Relaxed point defects in Bi3Ru3O11 (Pn-3)

Each is one defect in a periodic cell, named by the atoms that it adds and removes. Nearby atoms may have rearranged, and its site needn't be the most stable one. Unless it was free, the lattice is the bulk crystal's, which may come from another functional.

One O vacancy (Bi12O43Ru12, net moment 0.5 μB), relaxed in r2SCAN:
67
Lattice="9.3117 -0.0082 0.0082 -0.0082 9.3117 0.0082 0.0082 0.0082 9.3117" pbc="T T T"
O 3.734 6.932 0.327
O 0.877 7.04 0.331
O 6.942 6.979 0.848
O 7.027 0.319 0.88
O 6.94 4.324 0.912
Ru 7.048 2.331 1.032
Bi 1.203 3.949 1.086
Bi 3.942 1.068 1.212
O 3.269 3.261 1.401
O 8.527 2.237 2.308
O 5.503 2.302 2.274
O 2.277 5.501 2.318
O 4.975 5.615 2.292
Ru 6.963 5.717 2.332
Ru 3.581 7.015 2.3
Ru 1.03 7.059 2.336
Ru 6.971 8.252 2.333
O 8.932 8.384 2.282
O 2.278 8.524 2.258
O 8.985 5.596 2.37
O 4.945 8.464 2.358
O 3.265 1.387 3.277
O 1.393 3.27 3.272
Ru 7.025 2.29 3.584
Bi 3.586 3.575 3.59
O 6.939 0.311 3.746
O 7.064 4.301 3.702
O 6.973 6.99 3.845
Bi 1.06 1.211 3.961
O 0.891 6.956 4.338
O 3.695 7.059 4.318
Bi 9.291 4.716 4.643
Bi 4.621 9.29 4.725
O 5.632 2.292 4.978
O 8.476 2.343 4.962
O 2.308 2.281 5.509
O 2.274 4.985 5.637
O 2.371 8.989 5.604
Bi 5.705 5.73 5.737
Ru 2.318 6.972 5.733
Bi 8.19 8.224 5.675
O 7.92 6.032 6.033
O 6.019 7.927 6.05
O 0.311 3.745 6.943
O 7.001 0.833 6.956
O 0.339 0.89 7.029
O 4.336 0.924 6.95
Ru 5.725 2.33 6.974
Ru 8.261 2.314 6.987
Ru 2.294 3.59 7.031
O 6.982 3.826 6.985
O 0.836 6.97 6.991
O 3.831 6.97 7
Ru 2.338 1.039 7.058
O 4.307 3.721 7.069
O 6.037 6.024 7.937
O 7.963 7.958 7.975
Bi 8.23 5.677 8.2
Bi 5.698 8.202 8.246
Ru 2.327 6.985 8.265
O 2.287 8.954 8.395
O 2.254 2.311 8.533
O 2.348 4.965 8.478
O 8.385 2.282 8.949
O 5.596 2.374 8.985
Bi 4.716 4.632 9.296
Bi 9.224 9.218 9.253
